Relaxed surfaces of KMo2O5 (P2/m)

Miller indices refer to the conventional cell with roughly a = 4.1 Å, b = 3.8 Å, c = 6.2 Å, beta = 105.4°. A slab's termination, or an adsorbate's site, needn't be the most stable one. Unless it was free, the lattice is the bulk crystal's, which may come from another functional.

A (001) slab (2 K, 4 Mo and 10 O atoms), relaxed in r2SCAN:
16
Lattice="3.8197 0 0 0 4.1119 0 0 0 25.5829" pbc="T T F"
O 0 1.962 7.668
O 1.91 3.981 7.791
Mo 1.91 2.16 7.909
O 1.91 2.022 9.749
K 0 0.033 9.83
O 0 2.092 11.729
O 1.91 0.017 11.805
Mo 1.91 2.06 11.798
Mo 1.91 0.423 13.785
O 1.91 2.466 13.778
O 0 0.392 13.854
O 1.91 0.462 15.834
K 0 2.451 15.752
Mo 1.91 0.324 17.674
O 1.91 2.614 17.792
O 0 0.521 17.915

A (001) slab with H added as an adsorbate (1 H, 8 K, 16 Mo and 40 O atoms), relaxed in r2SCAN with the first 32 atoms held:
65
Lattice="0 8.2239 0 -7.6394 -4.1119 0 0 0 25.5829" pbc="T T F"
O -3.82 1.962 6.418
O 0 1.962 6.418
O -3.82 6.074 6.418
O 0 6.074 6.418
O -5.73 -0.131 6.541
O -1.91 -0.131 6.541
O -5.73 3.981 6.541
O -1.91 3.981 6.541
Mo -5.73 -1.952 6.659
Mo -5.73 2.16 6.659
Mo -1.91 2.16 6.659
Mo -1.91 6.272 6.659
O -5.73 -2.09 8.499
O -5.73 2.022 8.499
O -1.91 2.022 8.499
O -1.91 6.134 8.499
K -3.82 0.033 8.58
K 0 0.033 8.58
K -3.82 4.144 8.58
K 0 4.144 8.58
Mo -5.73 -2.052 10.548
O -3.82 -2.02 10.479
Mo -5.73 2.06 10.548
O -3.82 2.092 10.479
Mo -1.91 2.06 10.548
O 0 2.092 10.479
Mo -1.91 6.172 10.548
O 0 6.204 10.479
O -5.73 0.017 10.555
O -1.91 0.017 10.555
O -5.73 4.129 10.555
O -1.91 4.129 10.555
O -5.729 -1.646 12.526
Mo -5.726 0.428 12.538
Mo -1.911 0.421 12.534
O -5.727 2.467 12.529
O -1.907 2.465 12.529
Mo -5.731 4.533 12.538
Mo -1.911 4.537 12.537
O -1.917 6.578 12.53
O -7.634 0.393 12.603
O -3.819 0.392 12.606
O -0.002 0.389 12.6
O -3.824 4.504 12.608
K -7.631 -1.638 14.489
K -3.867 -1.649 14.541
K -3.779 2.476 14.485
K -0.014 6.574 14.465
O -5.712 0.449 14.589
O -1.905 0.439 14.606
O -5.758 4.557 14.583
O -1.901 4.569 14.579
Mo -1.905 0.264 16.43
Mo -5.712 0.643 16.426
Mo -5.722 4.424 16.425
Mo -1.903 4.467 16.415
O -5.694 2.523 16.485
O -1.91 6.624 16.531
O -1.878 2.624 16.566
O -3.831 4.579 16.609
O -5.891 -1.616 16.718
O -3.805 0.448 16.692
O -0.015 0.399 16.726
O -7.614 0.507 16.658
H -6.789 -1.593 17.076

A (001) slab with H added as an adsorbate (1 H, 8 K, 16 Mo and 40 O atoms), relaxed in r2SCAN with the first 32 atoms held:
65
Lattice="0 8.2239 0 -7.6394 -4.1119 0 0 0 25.5829" pbc="T T F"
O -3.82 1.962 6.418
O 0 1.962 6.418
O -3.82 6.074 6.418
O 0 6.074 6.418
O -5.73 -0.131 6.541
O -1.91 -0.131 6.541
O -5.73 3.981 6.541
O -1.91 3.981 6.541
Mo -5.73 -1.952 6.659
Mo -5.73 2.16 6.659
Mo -1.91 2.16 6.659
Mo -1.91 6.272 6.659
O -5.73 -2.09 8.499
O -5.73 2.022 8.499
O -1.91 2.022 8.499
O -1.91 6.134 8.499
K -3.82 0.033 8.58
K 0 0.033 8.58
K -3.82 4.144 8.58
K 0 4.144 8.58
Mo -5.73 -2.052 10.548
O -3.82 -2.02 10.479
Mo -5.73 2.06 10.548
O -3.82 2.092 10.479
Mo -1.91 2.06 10.548
O 0 2.092 10.479
Mo -1.91 6.172 10.548
O 0 6.204 10.479
O -5.73 0.017 10.555
O -1.91 0.017 10.555
O -5.73 4.129 10.555
O -1.91 4.129 10.555
O -5.73 -1.644 12.535
Mo -5.73 0.427 12.525
Mo -1.912 0.424 12.524
O -5.73 2.465 12.528
O -1.912 2.469 12.524
Mo -1.907 4.536 12.524
O -1.908 6.581 12.524
O -3.818 0.396 12.593
O 0 0.399 12.6
Mo -5.73 4.54 12.557
O -3.819 4.511 12.6
O -0.002 4.508 12.593
K -3.813 -1.635 14.479
K -7.617 2.511 14.5
K -3.842 2.511 14.5
K -0.007 2.477 14.479
O -5.73 0.424 14.579
O -1.919 0.452 14.556
O -5.73 4.556 14.628
O -1.901 4.564 14.556
Mo -1.896 0.289 16.385
Mo -5.73 0.619 16.4
Mo -1.923 4.401 16.385
O -1.962 2.596 16.519
Mo -5.73 4.903 16.543
O -1.857 6.708 16.519
O -3.797 0.451 16.582
O -0.035 0.585 16.585
O -5.73 2.365 16.567
O -0.022 4.563 16.582
O -3.785 4.696 16.585
O -5.73 -1.544 16.717
H -5.73 4.204 18.112

A (001) slab with N added as an adsorbate (8 K, 16 Mo, 1 N and 40 O atoms), relaxed in r2SCAN with the first 32 atoms held:
65
Lattice="0 8.2239 0 -7.6394 -4.1119 0 0 0 25.5829" pbc="T T F"
O -3.82 1.962 6.418
O 0 1.962 6.418
O -3.82 6.074 6.418
O 0 6.074 6.418
O -5.73 -0.131 6.541
O -1.91 -0.131 6.541
O -5.73 3.981 6.541
O -1.91 3.981 6.541
Mo -5.73 -1.952 6.659
Mo -5.73 2.16 6.659
Mo -1.91 2.16 6.659
Mo -1.91 6.272 6.659
O -5.73 -2.09 8.499
O -5.73 2.022 8.499
O -1.91 2.022 8.499
O -1.91 6.134 8.499
K -3.82 0.033 8.58
K 0 0.033 8.58
K -3.82 4.144 8.58
K 0 4.144 8.58
Mo -5.73 -2.052 10.548
O -3.82 -2.02 10.479
Mo -5.73 2.06 10.548
O -3.82 2.092 10.479
Mo -1.91 2.06 10.548
O 0 2.092 10.479
Mo -1.91 6.172 10.548
O 0 6.204 10.479
O -5.73 0.017 10.555
O -1.91 0.017 10.555
O -5.73 4.129 10.555
O -1.91 4.129 10.555
O -5.73 -1.651 12.521
Mo -1.907 0.429 12.503
O -5.73 2.475 12.544
O -1.913 2.467 12.524
Mo -5.73 4.542 12.549
Mo -1.913 4.541 12.503
O -1.907 6.578 12.524
Mo -5.73 0.433 12.607
O -3.805 0.397 12.581
O -0.011 0.396 12.612
O -3.809 4.508 12.612
O -0.015 4.509 12.581
K -7.579 -1.598 14.544
K -3.88 -1.598 14.544
O -5.73 0.416 14.468
O -1.928 0.468 14.576
K -7.528 2.412 14.597
K -3.931 2.412 14.597
O -5.73 4.608 14.644
O -1.892 4.58 14.576
Mo -1.918 0.283 16.372
Mo -1.901 4.395 16.372
O -1.946 2.606 16.476
Mo -5.73 4.621 16.494
O -1.873 6.718 16.476
O -0.088 0.561 16.633
O -3.732 4.673 16.633
O -5.73 -1.682 16.816
O -3.722 0.474 16.782
O -5.73 2.846 16.832
O -0.098 4.586 16.782
Mo -5.73 0.305 17.125
N -5.73 0.386 18.75

A (001) slab (8 K, 16 Mo and 40 O atoms), relaxed in r2SCAN with the first 32 atoms held:
64
Lattice="0 8.2239 0 -7.6394 -4.1119 0 0 0 25.5829" pbc="T T F"
O -3.82 1.962 6.418
O 0 1.962 6.418
O -3.82 6.074 6.418
O 0 6.074 6.418
O -5.73 -0.131 6.541
O -1.91 -0.131 6.541
O -5.73 3.981 6.541
O -1.91 3.981 6.541
Mo -5.73 -1.952 6.659
Mo -5.73 2.16 6.659
Mo -1.91 2.16 6.659
Mo -1.91 6.272 6.659
O -5.73 -2.09 8.499
O -5.73 2.022 8.499
O -1.91 2.022 8.499
O -1.91 6.134 8.499
K -3.82 0.033 8.58
K 0 0.033 8.58
K -3.82 4.144 8.58
K 0 4.144 8.58
Mo -5.73 -2.052 10.548
O -3.82 -2.02 10.479
Mo -5.73 2.06 10.548
O -3.82 2.092 10.479
Mo -1.91 2.06 10.548
O 0 2.092 10.479
Mo -1.91 6.172 10.548
O 0 6.204 10.479
O -5.73 0.017 10.555
O -1.91 0.017 10.555
O -5.73 4.129 10.555
O -1.91 4.129 10.555
O -5.73 -1.642 12.527
Mo -5.73 0.428 12.532
Mo -1.911 0.428 12.532
O -5.73 2.469 12.529
O -1.91 2.469 12.528
Mo -5.73 4.54 12.535
Mo -1.908 4.54 12.532
O -1.91 6.581 12.528
O -7.638 0.396 12.604
O -3.821 0.396 12.604
O -0.002 0.396 12.605
O -3.818 4.508 12.605
K -3.817 -1.656 14.49
K -7.634 2.464 14.503
K -3.825 2.464 14.503
K -0.003 2.456 14.49
O -5.73 0.466 14.59
O -1.923 0.471 14.582
O -5.73 4.59 14.576
O -1.896 4.583 14.582
Mo -5.73 0.318 16.427
Mo -1.91 0.337 16.422
Mo -1.91 4.449 16.422
Mo -5.73 4.471 16.419
O -5.73 -1.51 16.537
O -1.912 2.629 16.537
O -5.73 2.658 16.547
O -1.908 6.741 16.537
O -0.014 0.543 16.642
O -3.806 4.654 16.642
O -7.628 0.534 16.691
O -3.831 0.534 16.691

A (001) slab with N added as an adsorbate (8 K, 16 Mo, 1 N and 40 O atoms), relaxed in r2SCAN with the first 32 atoms held:
65
Lattice="0 8.2239 0 -7.6394 -4.1119 0 0 0 25.5829" pbc="T T F"
O -3.82 1.962 6.418
O 0 1.962 6.418
O -3.82 6.074 6.418
O 0 6.074 6.418
O -5.73 -0.131 6.541
O -1.91 -0.131 6.541
O -5.73 3.981 6.541
O -1.91 3.981 6.541
Mo -5.73 -1.952 6.659
Mo -5.73 2.16 6.659
Mo -1.91 2.16 6.659
Mo -1.91 6.272 6.659
O -5.73 -2.09 8.499
O -5.73 2.022 8.499
O -1.91 2.022 8.499
O -1.91 6.134 8.499
K -3.82 0.033 8.58
K 0 0.033 8.58
K -3.82 4.144 8.58
K 0 4.144 8.58
Mo -5.73 -2.052 10.548
O -3.82 -2.02 10.479
Mo -5.73 2.06 10.548
O -3.82 2.092 10.479
Mo -1.91 2.06 10.548
O 0 2.092 10.479
Mo -1.91 6.172 10.548
O 0 6.204 10.479
O -5.73 0.017 10.555
O -1.91 0.017 10.555
O -5.73 4.129 10.555
O -1.91 4.129 10.555
O -5.727 -1.645 12.524
Mo -5.728 0.433 12.506
O -5.731 2.467 12.524
O -1.909 2.456 12.525
Mo -5.731 4.545 12.506
O -1.91 6.584 12.542
O -7.627 -3.714 12.611
O -7.625 0.396 12.581
O -3.831 0.399 12.611
Mo -1.909 0.424 12.551
O -3.832 4.509 12.58
Mo -1.91 4.542 12.609
O -1.908 4.517 14.468
K -3.728 -1.665 14.57
O -5.756 0.445 14.575
O -1.91 0.429 14.632
K -3.749 2.542 14.568
K -0.068 2.542 14.568
O -5.7 4.556 14.574
K -0.09 6.559 14.57
Mo -5.75 0.608 16.377
Mo -5.707 4.719 16.376
O -5.685 -1.713 16.488
Mo -1.909 0.355 16.482
O -5.772 2.4 16.489
O -7.554 -3.699 16.597
O -3.905 0.414 16.6
O -7.548 0.314 16.777
O -1.909 2.287 16.843
O -3.909 4.426 16.776
O -1.91 6.835 16.844
Mo -1.909 4.219 17.137
N -1.91 4.338 18.762

A (001) slab (8 K, 16 Mo and 40 O atoms), relaxed in r2SCAN with the first 32 atoms held:
64
Lattice="0 8.2239 0 -7.6394 -4.1119 0 0 0 25.5829" pbc="T T F"
O -3.82 1.962 6.418
O 0 1.962 6.418
O -3.82 6.074 6.418
O 0 6.074 6.418
O -5.73 -0.131 6.541
O -1.91 -0.131 6.541
O -5.73 3.981 6.541
O -1.91 3.981 6.541
Mo -5.73 -1.952 6.659
Mo -5.73 2.16 6.659
Mo -1.91 2.16 6.659
Mo -1.91 6.272 6.659
O -5.73 -2.09 8.499
O -5.73 2.022 8.499
O -1.91 2.022 8.499
O -1.91 6.134 8.499
K -3.82 0.033 8.58
K 0 0.033 8.58
K -3.82 4.144 8.58
K 0 4.144 8.58
Mo -5.73 -2.052 10.548
O -3.82 -2.02 10.479
Mo -5.73 2.06 10.548
O -3.82 2.092 10.479
Mo -1.91 2.06 10.548
O 0 2.092 10.479
Mo -1.91 6.172 10.548
O 0 6.204 10.479
O -5.73 0.017 10.555
O -1.91 0.017 10.555
O -5.73 4.129 10.555
O -1.91 4.129 10.555
O -5.729 -1.642 12.526
Mo -5.729 0.428 12.538
Mo -1.909 0.419 12.538
O -5.729 2.47 12.526
O -1.908 2.465 12.528
Mo -5.729 4.54 12.539
Mo -1.909 4.531 12.538
O -1.908 6.577 12.528
O -3.82 0.395 12.601
O 0 0.395 12.602
O -3.82 4.507 12.601
O 0 4.507 12.602
K -3.819 -1.63 14.501
K -3.819 2.481 14.501
K 0 2.481 14.502
K 0 6.593 14.502
O -1.911 0.43 14.579
O -5.728 0.453 14.579
O -1.911 4.543 14.58
O -5.728 4.565 14.579
Mo -1.91 0.255 16.414
Mo -5.729 0.618 16.415
Mo -1.91 4.367 16.414
Mo -5.729 4.73 16.415
O -5.729 -1.671 16.549
O -5.728 2.441 16.549
O -1.91 2.542 16.546
O -1.91 6.654 16.547
O -7.638 -3.677 16.615
O -3.82 0.435 16.616
O -3.82 4.547 16.616
O 0.001 4.547 16.615
